Relaxed point defects in Ga2SbAs (P-4m2)

Each is one defect in a periodic cell, named by the atoms that it adds and removes. Nearby atoms may have rearranged, and its site needn't be the most stable one. Unless it was free, the lattice is the bulk crystal's, which may come from another functional.

Ge in place of one As atom (As23Ga48GeSb24, charge -1), relaxed in r2SCAN+rVV10:
96
Lattice="0 8.3137 11.7597 8.3137 -12.4706 0 8.3137 12.4706 0" pbc="T T T"
Sb 8.297 -8.323 0.001
Sb 4.155 -4.15 0.003
Sb 8.309 -4.158 0.006
Sb 12.468 -4.154 0.004
Sb 4.164 0.012 0.001
Sb 8.309 0.004 0.006
Sb 12.469 0.006 0.004
Sb 16.612 0.01 0.003
Sb 4.164 4.148 0
Sb 8.305 4.158 0.001
Sb 12.471 4.157 0
Sb 8.309 8.317 0.004
Ga 8.36 -10.393 1.598
Ga 8.324 -6.243 1.569
Ga 4.15 -2.069 1.571
Ga 8.312 -2.076 1.574
Ga 12.474 -2.074 1.573
Ga 4.119 2.079 1.597
Ga 8.314 2.082 1.58
Ga 12.474 2.081 1.581
Ga 4.149 6.23 1.566
Ga 8.313 6.236 1.571
Ga 12.475 6.237 1.568
Ga 8.325 10.399 1.572
As 6.239 -6.242 2.942
As 6.231 -2.075 2.946
As 10.392 -2.071 2.944
Ge 2.082 2.078 2.941
As 6.234 2.078 2.926
As 10.393 2.075 2.939
As 14.554 2.076 2.925
As 6.232 6.229 2.941
As 10.394 6.222 2.94
As 6.24 10.395 2.944
As 10.393 -6.229 2.954
As 10.394 10.381 2.958
Ga 6.233 -4.161 4.304
Ga 10.39 -4.155 4.3
Ga 2.077 0.034 4.267
Ga 6.216 0.011 4.311
Ga 10.389 0.002 4.311
Ga 14.562 0.009 4.31
Ga 2.076 4.119 4.268
Ga 6.218 4.144 4.308
Ga 10.391 4.145 4.306
Ga 14.56 4.142 4.307
Ga 6.232 8.309 4.304
Ga 10.391 8.3 4.3
Sb 8.311 -4.153 5.882
Sb 4.132 -0.01 5.887
Sb 8.303 0.003 5.881
Sb 12.474 0.005 5.881
Sb 0.015 4.175 5.883
Sb 4.133 4.178 5.882
Sb 8.307 4.159 5.876
Sb 12.471 4.161 5.876
Sb 4.153 8.318 5.883
Sb 8.312 8.315 5.881
Sb 12.467 8.317 5.883
Sb 8.331 12.458 5.885
Ga 4.155 2.085 7.432
Ga 8.316 2.083 7.45
Ga 12.472 2.084 7.45
Ga 8.316 6.235 7.447
Ga 12.472 6.237 7.448
Ga 8.32 14.553 7.432
Ga 8.31 -6.234 7.455
Ga 8.317 -2.075 7.452
Ga 4.166 6.237 7.457
Ga 4.158 10.396 7.452
Ga 8.308 10.394 7.455
Ga 12.482 10.396 7.457
As 6.241 -2.085 8.83
As 10.393 -2.08 8.827
As 6.228 2.082 8.81
As 10.393 2.075 8.823
As 2.08 6.236 8.824
As 6.245 6.231 8.824
As 10.393 6.232 8.821
As 14.543 6.232 8.822
As 6.234 10.387 8.828
As 10.394 10.388 8.822
As 10.393 14.547 8.818
As 6.244 14.552 8.81
Ga 6.237 0.007 10.178
Ga 10.388 -0.002 10.199
Ga 6.234 4.15 10.185
Ga 2.075 4.152 10.186
Ga 10.389 4.151 10.188
Ga 14.546 4.151 10.184
Ga 2.075 8.308 10.2
Ga 6.231 8.302 10.186
Ga 10.389 8.308 10.19
Ga 14.549 8.301 10.188
Ga 6.226 12.477 10.179
Ga 10.389 12.469 10.188

Zn in place of one Ga atom (As24Ga47Sb24Zn, charge -1), relaxed in r2SCAN+rVV10:
96
Lattice="0 8.3137 11.7597 8.3137 -12.4706 0 8.3137 12.4706 0" pbc="T T T"
Sb 8.308 -12.426 0.021
Sb 8.311 -8.361 0.024
Sb 4.154 -4.152 0.005
Sb 12.468 -4.152 0.005
Sb 8.31 -4.146 0.002
Sb 4.141 0.012 0.001
Sb 8.31 0.008 0.004
Sb 12.478 0.011 0.001
Sb 4.143 4.152 0
Sb 8.311 4.157 -0.001
Sb 12.48 4.152 -0.001
Sb 8.311 8.31 0
Ga 8.316 -6.254 1.531
Ga 8.317 10.414 1.534
Zn 8.316 -10.398 1.61
Ga 4.156 -2.069 1.571
Ga 8.316 -2.073 1.572
Ga 12.477 -2.069 1.571
Ga 4.149 2.082 1.592
Ga 8.316 2.083 1.575
Ga 12.484 2.082 1.592
Ga 4.154 6.232 1.568
Ga 8.316 6.236 1.568
Ga 12.478 6.231 1.568
As 6.245 -6.246 2.936
As 10.385 -6.246 2.936
As 6.236 -2.08 2.944
As 10.394 -2.081 2.944
As 2.079 2.078 2.929
As 6.241 2.076 2.938
As 10.389 2.076 2.937
As 14.553 2.078 2.928
As 6.236 6.236 2.94
As 10.394 6.235 2.94
As 6.245 10.403 2.939
As 10.387 10.403 2.939
Ga 6.233 -4.171 4.3
Ga 10.391 -4.172 4.301
Ga 2.095 0.026 4.299
Ga 6.232 -0.001 4.31
Ga 10.393 -0.002 4.309
Ga 14.53 0.027 4.298
Ga 2.09 4.128 4.295
Ga 14.534 4.129 4.295
Ga 6.231 4.152 4.305
Ga 10.392 4.152 4.304
Ga 6.231 8.322 4.299
Ga 10.393 8.322 4.299
Sb 8.311 -8.313 5.864
Sb 8.311 -4.152 5.88
Sb 4.156 -0.001 5.894
Sb 8.312 0 5.884
Sb 12.467 -0.001 5.893
Sb 4.155 4.165 5.885
Sb 8.311 4.166 5.878
Sb 12.466 4.165 5.884
Sb 4.155 8.32 5.884
Sb 8.311 8.322 5.878
Sb 12.468 8.321 5.884
Sb 8.311 12.476 5.867
Ga 8.316 -6.242 7.439
Ga 4.16 2.084 7.45
Ga 8.316 2.085 7.447
Ga 12.472 2.085 7.45
Ga 8.316 6.243 7.449
Ga 8.316 10.403 7.446
Ga 8.316 14.552 7.44
Ga 8.316 -2.077 7.458
Ga 4.161 6.238 7.451
Ga 12.471 6.238 7.451
Ga 4.148 10.396 7.461
Ga 12.486 10.396 7.461
As 6.241 -2.081 8.836
As 10.39 -2.081 8.836
As 6.235 2.087 8.817
As 10.395 2.087 8.817
As 2.08 6.228 8.815
As 6.237 6.242 8.823
As 10.392 6.243 8.823
As 14.549 6.227 8.815
As 6.237 10.39 8.821
As 10.394 10.39 8.821
As 6.238 14.543 8.82
As 10.391 14.544 8.82
Ga 6.266 0.015 10.194
Ga 10.358 0.014 10.194
Ga 14.546 4.149 10.184
Ga 2.078 4.15 10.183
Ga 6.233 4.16 10.186
Ga 10.391 4.16 10.186
Ga 2.043 8.295 10.196
Ga 6.226 8.314 10.195
Ga 10.396 8.315 10.195
Ga 14.576 8.294 10.195
Ga 6.225 12.466 10.19
Ga 10.399 12.466 10.191

Zn in place of one Ga atom (As24Ga47Sb24Zn, atomic moments summing to 0.6 μB), relaxed in r2SCAN+rVV10:
96
Lattice="0 8.3137 11.7597 8.3137 -12.4706 0 8.3137 12.4706 0" pbc="T T T"
Sb 8.307 -12.409 0.023
Sb 8.307 -8.371 0.018
Sb 4.152 -4.151 0.01
Sb 8.309 -4.161 0.013
Sb 12.466 -4.152 0.008
Sb 4.143 0.011 0.007
Sb 8.31 0.006 0.009
Sb 12.472 0.01 0.005
Sb 4.144 4.151 0.007
Sb 8.309 4.157 0
Sb 12.472 4.151 0.006
Sb 8.308 8.329 0.01
Zn 8.315 -10.388 1.649
Ga 8.316 -6.273 1.557
Ga 4.155 -2.07 1.579
Ga 8.315 -2.078 1.586
Ga 12.475 -2.07 1.58
Ga 4.15 2.08 1.603
Ga 8.316 2.082 1.59
Ga 12.481 2.079 1.601
Ga 4.156 6.233 1.577
Ga 8.314 6.239 1.578
Ga 12.476 6.232 1.576
Ga 8.316 10.433 1.564
As 6.241 -6.249 2.941
As 10.387 -6.249 2.941
As 6.233 -2.081 2.95
As 10.394 -2.083 2.948
As 2.079 2.08 2.936
As 6.239 2.076 2.944
As 10.389 2.074 2.943
As 14.549 2.078 2.934
As 6.236 6.237 2.944
As 10.391 6.235 2.944
As 6.239 10.404 2.945
As 10.387 10.405 2.946
Ga 6.232 -4.171 4.308
Ga 10.389 -4.171 4.31
Ga 2.089 0.026 4.31
Ga 6.231 -0.003 4.319
Ga 10.39 -0.004 4.317
Ga 14.527 0.025 4.308
Ga 2.089 4.13 4.307
Ga 14.534 4.13 4.306
Ga 6.233 4.151 4.313
Ga 10.39 4.151 4.312
Ga 6.231 8.319 4.309
Ga 10.388 8.318 4.308
Sb 8.311 -8.316 5.87
Sb 8.309 -4.155 5.883
Sb 4.152 -0.002 5.896
Sb 8.31 0.003 5.888
Sb 12.464 -0.005 5.896
Sb 4.156 4.166 5.89
Sb 8.31 4.166 5.884
Sb 12.464 4.162 5.89
Sb 4.153 8.321 5.886
Sb 8.308 8.32 5.884
Sb 12.465 8.321 5.884
Sb 8.306 12.48 5.872
Ga 8.315 -6.242 7.453
Ga 8.314 -2.078 7.467
Ga 4.162 2.081 7.461
Ga 8.314 2.085 7.462
Ga 12.468 2.08 7.462
Ga 4.16 6.24 7.463
Ga 8.314 6.239 7.465
Ga 12.471 6.239 7.46
Ga 4.149 10.394 7.472
Ga 8.315 10.403 7.457
Ga 12.481 10.392 7.47
Ga 8.316 14.553 7.458
As 6.237 -2.084 8.837
As 10.389 -2.085 8.838
As 6.234 2.083 8.827
As 10.392 2.082 8.826
As 2.079 6.228 8.823
As 6.235 6.238 8.831
As 10.392 6.237 8.827
As 14.548 6.228 8.821
As 6.237 10.389 8.827
As 10.391 10.389 8.826
As 6.235 14.546 8.826
As 10.393 14.547 8.827
Ga 6.254 0.004 10.202
Ga 10.363 0.004 10.204
Ga 2.074 4.153 10.195
Ga 6.235 4.154 10.198
Ga 10.386 4.154 10.197
Ga 14.547 4.153 10.194
Ga 2.046 8.297 10.206
Ga 6.227 8.311 10.203
Ga 10.392 8.309 10.2
Ga 14.571 8.296 10.204
Ga 6.223 12.467 10.196
Ga 10.397 12.466 10.195

One As vacancy (As11Ga24Sb12, charge +3), relaxed in r2SCAN+rVV10:
47
Lattice="-4.1569 -8.3137 -5.8799 4.1569 -8.3137 5.8799 -8.3137 4.1569 5.8799" pbc="T T T"
As -6.373 -6.236 -2.905
Ga -2.093 -12.534 -1.584
Ga -6.262 -8.358 -1.616
Ga -6.271 -4.117 -1.63
Ga -2.065 -8.842 -1.291
Ga -2.098 -3.653 -1.282
Sb -8.299 -8.325 -0.001
Sb -4.206 -8.306 -0.016
Sb -8.329 -4.204 0.013
Sb -4.236 -4.181 0.004
Ga -0.537 -14.522 1.269
Ga -7.765 -2.075 1.292
Ga -4.193 -10.402 1.555
Ga -0.067 -10.362 1.603
Ga -8.228 -6.277 1.576
Ga -4.103 -6.253 1.581
Ga -0.035 -6.231 1.596
Ga -4.091 -2.071 1.564
Ga -0.002 -2.082 1.587
As -6.257 -10.383 2.917
As -2.133 -10.355 2.934
As -10.355 -6.352 2.869
As -6.181 -6.27 2.939
As -2.046 -2.109 2.935
As -2.074 -6.231 2.955
As -6.102 -2.086 3.021
Ga -6.23 -12.41 4.282
Ga -6.215 -8.353 4.281
Ga -2.075 -8.297 4.304
Ga 2.053 -8.261 4.309
Ga -6.172 -4.221 4.294
Ga -2.07 -4.162 4.307
Ga -6.198 0.05 4.294
Sb -4.165 -8.256 5.894
Sb -0.012 -8.308 5.889
Sb -8.292 -8.24 5.864
Sb -4.131 -4.154 5.888
Sb -0.003 -4.156 5.873
Sb -8.246 -4.134 5.871
Sb -8.26 -0.013 5.878
Sb -8.295 4.127 5.869
Ga -0.099 -6.223 7.428
Ga -4.175 -2.081 7.435
Ga -4.138 -6.196 7.474
As -6.258 -6.137 8.766
As -6.242 -2.086 8.794
As -2.105 -6.197 8.851

One As vacancy (As11Ga24Sb12, charge +1), relaxed in r2SCAN+rVV10:
47
Lattice="-4.1569 -8.3137 -5.8799 4.1569 -8.3137 5.8799 -8.3137 4.1569 5.8799" pbc="T T T"
As -6.36 -6.237 -2.884
Ga -1.784 -8.012 -1.991
Ga -2.071 -12.408 -1.593
Ga -6.165 -8.362 -1.571
Ga -6.267 -4.113 -1.581
Ga -2.061 -3.662 -1.294
Sb -3.928 -8.222 -0.237
Sb -4.148 -12.455 -0.027
Sb -4.206 -4.167 0.018
Sb -8.289 -4.197 0.074
Ga -0.502 -14.531 1.301
Ga -4.103 -10.306 1.444
Ga -8.282 -6.344 1.533
Ga -4.14 -6.304 1.537
Ga -0.076 -10.353 1.58
Ga -0.033 -6.305 1.599
Ga -4.211 -2.073 1.595
Ga 0.002 -2.077 1.598
Ga -8.608 -2.368 1.988
As -6.177 -10.363 2.896
As -2.119 -10.372 2.947
As -6.201 -6.281 2.941
As -10.35 -6.18 2.897
As -2.09 -2.104 2.924
As -2.115 -6.301 2.985
As -6.278 -2.136 2.99
Ga -6.143 -12.432 4.29
Ga -6.151 -8.338 4.325
Ga 2.055 -8.228 4.317
Ga -6.151 -4.206 4.337
Ga -2.063 -4.183 4.273
Ga -6.171 -0.039 4.292
Ga -2.17 -8.374 4.42
Sb -8.286 -4.166 5.826
Sb -0.022 -8.312 5.901
Sb -8.282 -8.248 5.865
Sb -4.091 -4.24 5.901
Sb -4.087 -0.099 5.872
Sb -8.238 -0.028 5.911
Sb -8.275 4.13 5.851
Sb -4.242 -8.543 6.121
Ga -0.09 -6.214 7.433
Ga -4.138 -6.315 7.451
Ga -4.133 -2.152 7.461
As -6.257 -6.124 8.756
As -6.228 -2.029 8.802
As -2.101 -6.237 8.864

One As vacancy (As11Ga24Sb12, charge -1), loosely relaxed in r2SCAN+rVV10:
47
Lattice="-4.1569 -8.3137 -5.8799 4.1569 -8.3137 5.8799 -8.3137 4.1569 5.8799" pbc="T T T"
Sb -4.104 -8.082 -5.692
Ga -3.933 -5.922 -3.833
As -6.274 -6.185 -2.902
Ga -1.8 -8.082 -2.025
Ga -2.409 -4.375 -2.001
Ga -2.065 -12.436 -1.599
Ga -6.188 -8.299 -1.594
Ga -6.292 -4.126 -1.528
Sb -3.952 -8.23 -0.23
Sb -0.214 -4.184 -0.228
Sb -0.027 -12.458 0.036
Sb -4.153 -12.443 -0.023
Sb -4.167 -4.133 -0.019
Sb -8.32 -4.184 0.082
Ga -0.048 -2.071 1.441
Ga -4.098 -10.304 1.48
Ga -0.004 -10.32 1.535
Ga -8.281 -6.341 1.529
Ga -4.167 -6.257 1.504
Ga -0.034 -6.201 1.498
Ga -4.152 -2.061 1.567
Ga -8.599 -2.388 2.053
As -10.407 -6.236 2.813
As -6.177 -10.37 2.945
As -2.078 -10.375 2.943
As 2.06 -10.355 2.943
As -6.203 -6.287 2.95
As -2.11 -6.281 2.943
As -2.068 -2.081 2.912
As -6.222 -2.136 2.961
Ga -6.147 -4.192 4.327
Ga -2.067 -4.172 4.263
Ga -6.26 -0.062 4.328
Ga -6.239 -12.45 4.37
Ga -2.166 -8.366 4.395
Ga -6.213 -8.322 4.384
Ga 2.112 -8.228 4.397
Sb -8.297 -4.132 5.801
Sb -0.025 -8.268 5.91
Sb -4.091 -4.253 5.915
Sb -4.124 -0.102 5.86
Sb -4.238 -8.549 6.131
Ga -4.153 -6.326 7.496
Ga -0.031 -6.177 7.482
Ga -4.119 -2.145 7.474
As -6.25 -2.055 8.77
As -2.094 -6.238 8.891

One As vacancy (As11Ga24Sb12, charge -3), loosely relaxed in r2SCAN+rVV10:
47
Lattice="-4.1569 -8.3137 -5.8799 4.1569 -8.3137 5.8799 -8.3137 4.1569 5.8799" pbc="T T T"
Ga -4.179 -6.364 -4.196
As -6.289 -6.317 -2.902
As -2.04 -10.269 -2.737
Ga -2.071 -12.454 -1.611
Ga -6.213 -4.215 -1.573
Ga -2.084 -4.162 -1.492
Ga -6.136 -8.371 -1.448
Sb -0.327 -8.358 -0.218
Sb -3.844 -8.328 -0.171
Sb -8.266 -4.244 0.034
Sb -0.02 -0.086 0.042
Sb -0.037 -12.566 0.069
Sb -4.17 -4.191 0.081
Sb 0.009 -4.185 0.083
Ga -4.167 -10.325 1.509
Ga -0.028 -10.348 1.493
Ga -4.198 -6.387 1.548
Ga 0.018 -6.402 1.497
Ga -4.134 -2.12 1.645
Ga -8.384 -6.32 1.663
Ga -8.292 -2.217 1.684
Ga 0.134 -2.15 1.687
As -2.093 -10.432 2.937
As -2.076 -6.289 2.926
Ga -10.395 -1.877 2.854
As -6.221 -10.419 2.963
As 2.022 -10.406 2.96
As -6.242 -6.288 2.985
As 2.071 -6.282 2.955
As -6.188 -2.129 3.006
As -2.036 -2.115 2.982
Ga -2.089 -8.354 4.316
Ga 2.084 -8.339 4.318
Ga -2.075 -4.219 4.312
Ga -6.224 -12.491 4.367
Ga -6.26 -8.354 4.37
Ga -6.33 -4.213 4.415
Ga -6.239 -0.052 4.363
Sb -4.15 -8.423 5.944
Sb -0.002 -8.362 5.914
Sb -4.169 -4.241 5.908
Sb 0.006 -4.189 5.907
Sb -4.13 -0.062 5.925
Ga -4.191 -6.311 7.497
Ga -0.04 -6.27 7.487
Ga -4.157 -2.153 7.481
As -2.105 -6.274 8.876

One As vacancy (As11Ga24Sb12, charge -2, atomic moments summing to 0.5 μB), loosely relaxed in r2SCAN+rVV10:
47
Lattice="-4.1569 -8.3137 -5.8799 4.1569 -8.3137 5.8799 -8.3137 4.1569 5.8799" pbc="T T T"
As -6.256 -6.299 -2.917
As -2.011 -10.29 -2.756
Ga -2.097 -12.467 -1.622
Ga -6.081 -8.361 -1.519
Ga -6.201 -4.226 -1.55
Ga -2.069 -4.154 -1.5
Sb -0.381 -8.363 -0.146
Sb -3.79 -8.309 -0.092
Sb -0.056 -12.566 0.043
Sb -8.225 -8.389 0.014
Sb -8.27 -4.253 0.029
Sb -0.012 -0.077 0.02
Sb -4.142 -4.176 0.085
Sb 0.034 -4.167 0.07
Ga -4.14 -10.359 1.54
Ga -0.063 -10.399 1.53
Ga -0.03 -6.344 1.528
Ga -8.377 -6.344 1.628
Ga -4.16 -6.332 1.587
Ga -0.009 -14.666 1.65
Ga -8.29 -2.23 1.671
Ga -4.12 -2.114 1.653
Ga 0.15 -2.131 1.673
Ga -10.387 -1.872 2.849
As -6.232 -10.417 2.944
As 2.051 -6.286 2.938
As -2.095 -10.442 2.98
As 2.008 -10.403 2.953
As -6.253 -6.305 2.964
As -2.08 -6.274 2.98
As -6.192 -2.126 2.997
As -2.005 -2.124 2.981
Ga -6.216 -12.491 4.348
Ga -2.093 -8.356 4.35
Ga 2.077 -8.339 4.316
Ga -6.386 -4.222 4.35
Ga -2.115 -4.201 4.346
Ga -6.268 -8.361 4.36
Ga -6.214 -0.053 4.351
Sb -4.172 -8.434 5.946
Sb 0.002 -8.359 5.927
Sb -4.243 -4.248 5.914
Sb -0.011 -4.196 5.915
Ga -4.205 -6.326 7.495
Ga -0.038 -6.275 7.497
Ga -4.175 -2.149 7.468
As -2.109 -6.277 8.868

One As vacancy (As11Ga24Sb12, atomic moments summing to 0.6 μB), loosely relaxed in r2SCAN+rVV10:
47
Lattice="-4.1569 -8.3137 -5.8799 4.1569 -8.3137 5.8799 -8.3137 4.1569 5.8799" pbc="T T T"
Sb -4.161 -8.307 -5.872
Ga -4.002 -6.406 -4.006
As -6.259 -6.269 -2.919
Ga -2.058 -7.741 -2.314
Ga -6.271 -4.167 -1.609
Ga -2.048 -12.409 -1.543
Ga -6.201 -8.332 -1.548
Ga -2.115 -3.652 -1.351
Sb -3.958 -8.267 -0.205
Sb -0.164 -8.319 -0.202
Sb -8.303 -4.202 0.038
Sb -4.226 -4.181 0.023
Sb 0.024 -12.606 0.125
Ga -0.096 -10.379 1.482
Ga -4.129 -10.336 1.488
Ga -4.156 -6.331 1.544
Ga -0.049 -6.348 1.538
Ga 0.019 -2.101 1.549
Ga -8.303 -6.31 1.558
Ga -4.144 -2.079 1.593
Ga -8.448 -2.311 1.887
As -6.199 -10.36 2.936
As -2.108 -10.388 2.94
As -10.373 -6.121 2.914
As -2.052 -2.097 2.939
As -6.219 -6.274 2.952
As -2.109 -6.292 2.966
As -6.198 -2.124 2.989
Ga -6.215 -12.454 4.318
Ga 2.059 -8.199 4.321
Ga -6.231 -4.198 4.347
Ga -2.082 -4.18 4.278
Ga -6.186 -0.022 4.289
Ga -2.159 -8.368 4.388
Ga -6.238 -8.318 4.37
Sb -0.021 -8.316 5.898
Sb -4.137 -4.224 5.898
Sb -0.004 -4.159 5.873
Sb -4.121 -0.074 5.896
Sb -8.289 -0.049 5.856
Sb -4.227 -8.498 6.068
Ga -4.128 -6.303 7.454
Ga -0.014 -6.233 7.455
Ga -4.135 -2.137 7.471
As -6.281 -6.082 8.715
As -6.255 -2.012 8.776
As -2.073 -6.233 8.85

Sb in place of one As atom (As23Ga48Sb25), relaxed in r2SCAN+rVV10:
96
Lattice="0 8.3137 11.7597 8.3137 -12.4706 0 8.3137 12.4706 0" pbc="T T T"
Sb 8.311 -4.16 0.006
Sb 12.467 -4.152 0.005
Sb 4.154 -4.149 0.004
Sb 8.308 0.009 0.006
Sb 12.466 0.009 0.002
Sb 8.312 8.318 0.004
Ga 8.192 -10.39 1.493
Ga 4.278 2.083 1.498
Ga 8.314 -6.237 1.576
Ga 4.161 -2.074 1.577
Ga 8.319 -2.074 1.566
Ga 12.473 -2.071 1.568
Ga 8.335 2.083 1.574
Ga 12.454 2.081 1.571
Ga 4.167 6.238 1.571
Ga 8.317 6.233 1.564
Ga 12.471 6.234 1.563
Ga 8.312 10.396 1.574
As 6.231 -6.235 2.939
As 10.398 -6.18 2.938
As 6.242 -2.085 2.942
As 10.395 -2.058 2.938
Sb 2.076 2.081 2.936
As 6.274 2.075 2.944
As 10.395 2.074 2.943
As 14.513 2.078 2.946
As 6.243 6.235 2.944
As 10.393 6.207 2.934
As 10.391 10.337 2.944
As 6.233 10.383 2.945
Ga 6.233 -4.163 4.311
Ga 10.389 -4.122 4.309
Ga 6.234 -0.008 4.307
Ga 10.392 0.005 4.311
Ga 14.547 -0.008 4.303
Ga 10.39 4.141 4.305
Ga 6.233 4.156 4.304
Ga 14.548 4.157 4.305
Ga 6.232 8.308 4.314
Ga 10.391 8.27 4.304
Ga 2.075 4.284 4.366
Ga 10.392 12.348 4.368
Sb 8.31 -4.156 5.887
Sb 4.167 -0.014 5.905
Sb 8.311 0.001 5.884
Sb 12.47 0.007 5.884
Sb 4.164 4.189 5.896
Sb 8.312 4.157 5.875
Sb 12.465 4.154 5.875
Sb 16.612 4.18 5.899
Sb 4.15 8.314 5.888
Sb 8.315 8.322 5.882
Sb 12.463 8.316 5.884
Sb 8.297 12.455 5.897
Ga 4.147 2.091 7.439
Ga 8.316 2.082 7.449
Ga 8.323 6.234 7.439
Ga 12.468 6.23 7.441
Ga 4.164 10.396 7.45
Ga 8.329 14.555 7.439
Ga 8.299 -6.228 7.469
Ga 8.313 -2.077 7.452
Ga 12.475 2.084 7.452
Ga 4.176 6.246 7.473
Ga 8.302 10.39 7.465
Ga 12.487 10.384 7.467
As 6.244 -2.089 8.839
As 10.395 -2.082 8.815
As 6.225 2.091 8.803
As 10.394 2.072 8.825
As 2.079 6.24 8.822
As 6.261 6.23 8.823
As 10.393 6.232 8.818
As 14.529 6.228 8.824
As 6.23 10.383 8.838
As 10.393 10.383 8.82
As 10.394 14.547 8.826
As 6.251 14.561 8.805
Ga 6.22 0.014 10.162
Ga 10.389 -0.011 10.187
Ga 2.077 4.157 10.187
Ga 6.235 4.153 10.188
Ga 10.39 4.153 10.187
Ga 14.547 4.153 10.189
Ga 2.079 8.317 10.189
Ga 6.243 8.297 10.182
Ga 10.388 8.305 10.189
Ga 14.535 8.295 10.182
Ga 6.242 12.484 10.164
Ga 10.388 12.464 10.186
Sb 8.286 0.022 11.734
Sb 4.172 8.3 11.744
Sb 16.609 8.297 11.738
Sb 4.174 12.492 11.736
Sb 8.304 12.468 11.756
Sb 12.469 12.468 11.756

As in place of one Ga atom (As25Ga47Sb24, charge +2), relaxed in r2SCAN+rVV10:
96
Lattice="0 8.3137 11.7597 8.3137 -12.4706 0 8.3137 12.4706 0" pbc="T T T"
Sb 12.467 -4.157 0
Sb 4.17 -0.014 0.001
Sb 8.311 -0.013 0
Sb 12.451 -0.013 0.003
Sb 4.173 4.176 0.002
Sb 8.31 4.167 0.007
Sb 12.447 4.177 0
Ga 4.196 2.08 1.521
Ga 12.434 2.083 1.521
As 8.316 -10.393 1.551
Ga 8.315 -6.208 1.639
Ga 4.165 -2.089 1.57
Ga 8.317 -2.092 1.569
Ga 12.466 -2.088 1.572
Ga 8.316 2.075 1.557
Ga 4.17 6.247 1.575
Ga 8.316 6.246 1.576
Ga 12.462 6.247 1.573
Ga 8.314 10.367 1.631
As 6.237 -2.083 2.936
As 10.392 -2.083 2.939
As 6.24 6.231 2.943
As 10.391 6.231 2.943
As 6.222 10.369 2.948
As 10.406 10.367 2.946
As 6.219 -6.221 2.951
As 10.41 -6.222 2.951
As 2.105 2.075 2.972
As 6.237 2.076 2.956
As 10.394 2.077 2.956
As 14.524 2.079 2.974
Ga 6.229 -4.143 4.315
Ga 10.392 -4.144 4.316
Ga 6.236 -0.013 4.297
Ga 10.381 -0.011 4.299
Ga 2.057 4.204 4.332
Ga 6.243 4.158 4.306
Ga 10.381 4.158 4.306
Ga 14.567 4.206 4.332
Ga 6.235 8.29 4.318
Ga 10.388 8.29 4.317
Ga 6.257 12.414 4.326
Ga 10.36 12.41 4.322
Sb 8.309 -4.158 5.881
Sb 4.154 0.018 5.863
Sb 8.307 0.006 5.879
Sb 12.46 0.016 5.866
Sb 4.161 4.149 5.881
Sb 12.46 4.149 5.881
Sb 8.312 4.156 5.891
Sb 4.154 8.312 5.881
Sb 8.311 8.31 5.887
Sb 12.467 8.31 5.882
Sb 8.309 12.469 5.91
Sb 8.31 16.634 5.912
Ga 8.315 -2.076 7.431
Ga 8.316 2.074 7.449
Ga 4.184 10.395 7.43
Ga 12.444 10.396 7.429
Ga 8.316 -6.216 7.465
Ga 4.159 2.075 7.459
Ga 12.474 2.074 7.458
Ga 4.157 6.24 7.452
Ga 8.316 6.233 7.453
Ga 12.477 6.24 7.452
Ga 8.315 10.376 7.46
Ga 8.315 14.552 7.467
As 6.227 -2.076 8.788
As 10.399 -2.073 8.79
As 6.247 2.066 8.83
As 10.383 2.067 8.83
As 2.073 6.239 8.833
As 6.237 6.22 8.82
As 10.395 6.221 8.82
As 14.558 6.24 8.834
As 6.237 10.387 8.824
As 10.391 10.387 8.824
As 6.235 14.549 8.826
As 10.395 14.549 8.824
Ga 6.18 -0.034 10.166
Ga 10.444 -0.03 10.167
Ga 6.23 4.146 10.187
Ga 10.393 4.148 10.187
Ga 2.076 4.154 10.189
Ga 14.545 4.155 10.189
Ga 2.131 8.342 10.16
Ga 6.245 8.3 10.174
Ga 10.38 8.301 10.175
Ga 14.49 8.344 10.161
Ga 6.249 12.464 10.178
Ga 10.372 12.465 10.177
Sb 8.31 0.062 11.735
Sb 8.311 20.729 11.727
Sb 8.311 4.133 11.755
Sb 4.153 4.157 11.758
Sb 8.309 16.647 11.758
